Relaxed structures: Fm-3m Cu(100) on Pm-3m SrTiO3(100)

9 cells of Cu(100) on 4 of SrTiO3(100), with [01-1] along [010]; the film is strained by +3.1% and +3.1% in the plane and −4.6% along its normal. The learned potential PET-MAD placed the film on the substrate, for up to three pairs of terminations. DFT then relaxed up to 6 Å on each side of the interface, with the rest of the substrate held and the rest of the film rigid, and the same atoms of each slab alone.

The interface (Cu63O60Sr20Ti20), relaxed in r2SCAN+rVV10:
163
Lattice="7.804 0 0 0 7.804 0 0 0 43.2" pbc="T T F"
O 1.948 1.948 6.746
O 5.85 1.948 6.746
O 1.948 5.85 6.746
O 5.85 5.85 6.746
Sr 0.004 0.002 6.955
Sr 3.906 0.002 6.955
Sr 0.004 3.904 6.955
Sr 3.906 3.904 6.955
Ti 1.952 1.952 8.647
Ti 5.854 1.952 8.647
Ti 1.952 5.854 8.647
Ti 5.854 5.854 8.647
O 3.901 1.949 8.692
O 7.803 1.949 8.692
O 1.95 3.9 8.691
O 5.852 3.9 8.691
O 3.901 5.851 8.692
O 7.803 5.851 8.692
O 1.95 7.802 8.691
O 5.852 7.802 8.691
Sr 0.002 0.001 10.7
Sr 3.904 0.001 10.7
O 1.95 1.949 10.658
O 5.852 1.949 10.658
Sr 0.002 3.903 10.7
Sr 3.904 3.903 10.7
O 1.95 5.851 10.658
O 5.852 5.851 10.658
O 1.951 0 12.593
O 5.853 0 12.593
O 0 1.951 12.593
Ti 1.951 1.951 12.593
O 3.902 1.951 12.593
Ti 5.853 1.951 12.593
O 1.951 3.902 12.593
O 5.853 3.902 12.593
O 0 5.853 12.593
Ti 1.951 5.853 12.593
O 3.902 5.853 12.593
Ti 5.853 5.853 12.593
Sr 0 0 14.544
Sr 3.902 0 14.544
O 1.951 1.951 14.544
O 5.853 1.951 14.544
Sr 0 3.902 14.544
Sr 3.902 3.902 14.544
O 1.951 5.853 14.544
O 5.853 5.853 14.544
O 1.951 0 16.495
O 5.853 0 16.495
O 0 1.951 16.495
Ti 1.951 1.951 16.495
O 3.902 1.951 16.495
Ti 5.853 1.951 16.495
O 1.951 3.902 16.495
O 5.853 3.902 16.495
O 0 5.853 16.495
Ti 1.951 5.853 16.495
O 3.902 5.853 16.495
Ti 5.853 5.853 16.495
Sr 0 0 18.446
Sr 3.902 0 18.446
O 1.951 1.951 18.446
O 5.853 1.951 18.446
Sr 0 3.902 18.446
Sr 3.902 3.902 18.446
O 1.951 5.853 18.446
O 5.853 5.853 18.446
O 3.912 5.859 20.277
O 1.951 0.002 20.405
O 5.869 0.002 20.404
O 3.911 1.947 20.35
Ti 5.819 1.949 20.379
O 0.01 1.956 20.433
Ti 1.939 1.95 20.387
O 1.961 3.901 20.405
O 5.86 3.902 20.401
Ti 1.942 5.852 20.375
Ti 5.803 5.851 20.374
O 0.014 5.849 20.477
Sr 7.759 0.03 22.338
Sr 7.757 3.87 22.34
O 2.206 5.853 22.325
O 5.657 5.852 22.334
Sr 3.875 0.03 22.388
O 2.088 1.952 22.36
O 5.774 1.956 22.359
Sr 3.875 3.868 22.39
O 0.027 5.854 23.9
O 0.029 1.951 24.061
Ti 5.798 5.848 24.207
Ti 1.829 5.853 24.158
Ti 5.829 1.943 24.278
Ti 1.835 1.95 24.268
O 1.921 3.928 24.331
O 5.96 3.928 24.337
O 1.92 7.78 24.331
O 5.96 7.783 24.33
O 3.95 1.952 24.396
O 3.945 5.856 24.532
Cu 6.615 4.433 26.334
Cu 6.615 7.27 26.333
Cu 3.976 1.95 26.408
Cu 1.45 4.394 26.363
Cu 4.014 4.588 26.363
Cu 4.015 7.114 26.36
Cu 1.45 7.31 26.363
Cu 6.713 1.951 26.716
Cu 1.405 1.951 26.81
Cu 0.131 5.852 27.945
Cu 2.69 5.852 28.048
Cu 5.37 5.852 28.03
Cu 5.288 0.612 28.119
Cu 5.289 3.288 28.12
Cu 0.117 0.536 28.224
Cu 2.795 0.589 28.168
Cu 2.795 3.311 28.169
Cu 0.117 3.365 28.224
Cu 4.043 1.95 29.838
Cu 6.617 1.95 29.807
Cu 1.444 1.95 29.803
Cu 1.438 4.591 29.834
Cu 4.045 4.591 29.819
Cu 6.619 4.591 29.83
Cu 1.438 7.113 29.834
Cu 4.045 7.113 29.819
Cu 6.619 7.114 29.829
Cu 0.132 0.65 31.52
Cu 2.734 0.65 31.52
Cu 5.335 0.65 31.52
Cu 0.132 3.251 31.52
Cu 2.734 3.251 31.52
Cu 5.335 3.251 31.52
Cu 0.132 5.852 31.52
Cu 2.734 5.852 31.52
Cu 5.335 5.852 31.52
Cu 1.433 1.95 33.19
Cu 4.034 1.95 33.19
Cu 6.635 1.95 33.19
Cu 1.433 4.552 33.19
Cu 4.034 4.552 33.19
Cu 6.635 4.552 33.19
Cu 1.433 7.153 33.19
Cu 4.034 7.153 33.19
Cu 6.635 7.153 33.19
Cu 0.131 0.648 34.896
Cu 2.733 0.648 34.896
Cu 5.334 0.648 34.896
Cu 0.131 3.249 34.896
Cu 2.733 3.249 34.896
Cu 5.334 3.249 34.896
Cu 0.131 5.851 34.896
Cu 2.733 5.851 34.896
Cu 5.334 5.851 34.896
Cu 1.433 1.949 36.535
Cu 4.034 1.949 36.535
Cu 6.635 1.949 36.535
Cu 1.433 4.551 36.535
Cu 4.034 4.551 36.535
Cu 6.635 4.551 36.535
Cu 1.433 7.152 36.535
Cu 4.034 7.152 36.535
Cu 6.635 7.152 36.535

The strained slab of Fm-3m Cu(100) alone (Cu63), relaxed in r2SCAN+rVV10:
63
Lattice="7.804 0 0 0 7.804 0 0 0 23.04" pbc="T T F"
Cu 1.438 1.95 6.466
Cu 4.039 1.95 6.466
Cu 6.641 1.95 6.466
Cu 1.438 4.551 6.466
Cu 4.039 4.551 6.466
Cu 6.641 4.551 6.466
Cu 1.438 7.153 6.466
Cu 4.039 7.153 6.466
Cu 6.641 7.153 6.466
Cu 0.137 0.649 8.113
Cu 2.739 0.649 8.113
Cu 5.34 0.649 8.113
Cu 0.137 3.251 8.113
Cu 2.739 3.251 8.113
Cu 5.34 3.251 8.113
Cu 0.137 5.852 8.113
Cu 2.739 5.852 8.113
Cu 5.34 5.852 8.113
Cu 1.438 1.95 9.819
Cu 4.039 1.95 9.819
Cu 6.641 1.95 9.819
Cu 1.438 4.551 9.819
Cu 4.039 4.551 9.819
Cu 6.641 4.551 9.819
Cu 1.438 7.153 9.819
Cu 4.039 7.153 9.819
Cu 6.641 7.153 9.819
Cu 0.137 0.649 11.518
Cu 2.739 0.649 11.518
Cu 5.34 0.649 11.518
Cu 0.137 3.251 11.518
Cu 2.739 3.251 11.518
Cu 5.34 3.251 11.518
Cu 0.137 5.852 11.518
Cu 2.739 5.852 11.518
Cu 5.34 5.852 11.518
Cu 1.438 1.95 13.189
Cu 4.039 1.95 13.189
Cu 6.64 1.95 13.189
Cu 1.438 4.552 13.189
Cu 4.039 4.552 13.189
Cu 6.64 4.552 13.189
Cu 1.438 7.153 13.189
Cu 4.039 7.153 13.189
Cu 6.64 7.153 13.189
Cu 0.136 0.648 14.894
Cu 2.738 0.648 14.894
Cu 5.339 0.648 14.894
Cu 0.136 3.249 14.894
Cu 2.738 3.249 14.894
Cu 5.339 3.249 14.894
Cu 0.136 5.851 14.894
Cu 2.738 5.851 14.894
Cu 5.339 5.851 14.894
Cu 1.438 1.949 16.534
Cu 4.039 1.949 16.534
Cu 6.64 1.949 16.534
Cu 1.438 4.55 16.534
Cu 4.039 4.55 16.534
Cu 6.64 4.55 16.534
Cu 1.438 7.152 16.534
Cu 4.039 7.152 16.534
Cu 6.64 7.152 16.534

The interface (Cu63O60Sr20Ti20), relaxed in r2SCAN+rVV10:
163
Lattice="7.804 0 0 0 7.804 0 0 0 43.2" pbc="T T F"
O 1.989 0.035 6.66
O 5.891 0.035 6.66
O 0.046 1.979 6.666
O 3.948 1.979 6.666
O 1.989 3.937 6.66
O 5.891 3.937 6.66
O 0.046 5.881 6.666
O 3.948 5.881 6.666
Ti 1.89 1.905 6.754
Ti 5.792 1.905 6.754
Ti 1.89 5.806 6.754
Ti 5.792 5.806 6.754
Sr 3.867 3.886 8.494
Sr 7.769 3.886 8.494
Sr 3.867 7.787 8.494
Sr 7.769 7.787 8.494
O 1.97 1.957 8.594
O 5.872 1.957 8.594
O 1.97 5.859 8.594
O 5.872 5.859 8.594
O 1.979 0.001 10.545
O 5.881 0.001 10.545
O 0.022 1.952 10.544
O 3.924 1.952 10.544
O 1.979 3.902 10.545
O 5.881 3.902 10.545
O 0.022 5.854 10.544
O 3.924 5.854 10.544
Ti 1.908 1.948 10.562
Ti 5.81 1.948 10.562
Ti 1.908 5.85 10.562
Ti 5.81 5.85 10.562
Sr 0 0 12.484
Sr 3.902 0 12.484
O 1.951 1.951 12.484
O 5.853 1.951 12.484
Sr 0 3.902 12.484
Sr 3.902 3.902 12.484
O 1.951 5.853 12.484
O 5.853 5.853 12.484
O 1.951 0 14.435
O 5.853 0 14.435
O 0 1.951 14.435
Ti 1.951 1.951 14.435
O 3.902 1.951 14.435
Ti 5.853 1.951 14.435
O 1.951 3.902 14.435
O 5.853 3.902 14.435
O 0 5.853 14.435
Ti 1.951 5.853 14.435
O 3.902 5.853 14.435
Ti 5.853 5.853 14.435
Sr 0 0 16.386
Sr 3.902 0 16.386
O 1.951 1.951 16.386
O 5.853 1.951 16.386
Sr 0 3.902 16.386
Sr 3.902 3.902 16.386
O 1.951 5.853 16.386
O 5.853 5.853 16.386
O 1.951 0 18.337
O 5.853 0 18.337
O 0 1.951 18.337
Ti 1.951 1.951 18.337
O 3.902 1.951 18.337
Ti 5.853 1.951 18.337
O 1.951 3.902 18.337
O 5.853 3.902 18.337
O 0 5.853 18.337
Ti 1.951 5.853 18.337
O 3.902 5.853 18.337
Ti 5.853 5.853 18.337
Sr 0 0 20.25
Sr 3.901 0 20.245
Sr -0.001 3.903 20.245
Sr 3.901 3.903 20.24
O 1.924 1.923 20.28
O 5.881 1.923 20.28
O 1.924 5.88 20.28
O 5.881 5.88 20.28
O 3.902 1.938 22.156
O 1.938 3.902 22.156
O 5.866 3.902 22.156
O 3.902 5.866 22.156
O 1.94 0 22.291
O 5.864 0 22.29
O 0 1.941 22.29
Ti 1.953 1.956 22.258
Ti 5.848 1.956 22.257
O 0 5.864 22.291
Ti 1.953 5.851 22.258
Ti 5.848 5.851 22.258
Sr 3.901 3.902 23.914
Sr 3.901 0.001 23.994
Sr 7.802 0.002 24.045
Sr 7.803 3.903 23.994
O 2.051 2.051 24.187
O 5.753 2.051 24.187
O 2.052 5.753 24.187
O 5.753 5.752 24.187
Cu 2.375 2.375 26.177
Cu 5.429 2.375 26.177
Cu 2.375 5.429 26.177
Cu 5.429 5.429 26.177
Cu 2.598 0 26.768
Cu 5.205 0 26.768
Cu 0 2.599 26.768
Cu 0 5.206 26.769
Cu 0 0 26.914
Cu 3.902 3.902 27.607
Cu 3.902 1.5 28.125
Cu 1.499 3.902 28.125
Cu 6.304 3.902 28.125
Cu 3.902 6.305 28.125
Cu 1.368 1.368 28.327
Cu 6.436 1.368 28.327
Cu 1.368 6.436 28.327
Cu 6.436 6.436 28.327
Cu 0 0 29.91
Cu 2.659 0 29.889
Cu 5.144 0 29.889
Cu 2.648 2.649 29.924
Cu 5.155 2.648 29.924
Cu 0 2.66 29.888
Cu 0 5.145 29.888
Cu 2.648 5.156 29.924
Cu 5.155 5.156 29.924
Cu 1.3 1.301 31.612
Cu 3.902 1.301 31.612
Cu 6.503 1.301 31.612
Cu 1.3 3.902 31.612
Cu 3.902 3.902 31.612
Cu 6.503 3.902 31.612
Cu 1.3 6.504 31.612
Cu 3.902 6.504 31.612
Cu 6.503 6.504 31.612
Cu -0.001 0.001 33.283
Cu 2.601 0.001 33.283
Cu 5.202 0.001 33.283
Cu -0.001 2.602 33.283
Cu 2.601 2.602 33.283
Cu 5.202 2.602 33.283
Cu -0.001 5.203 33.283
Cu 2.601 5.203 33.283
Cu 5.202 5.203 33.283
Cu 1.299 1.3 34.989
Cu 3.901 1.3 34.989
Cu 6.502 1.3 34.989
Cu 1.299 3.901 34.989
Cu 3.901 3.901 34.989
Cu 6.502 3.901 34.989
Cu 1.299 6.502 34.989
Cu 3.901 6.502 34.989
Cu 6.502 6.502 34.989
Cu -0.001 -0.001 36.628
Cu 2.601 -0.001 36.628
Cu 5.202 -0.001 36.628
Cu -0.001 2.601 36.628
Cu 2.601 2.601 36.628
Cu 5.202 2.601 36.628
Cu -0.001 5.202 36.628
Cu 2.601 5.202 36.628
Cu 5.202 5.202 36.628
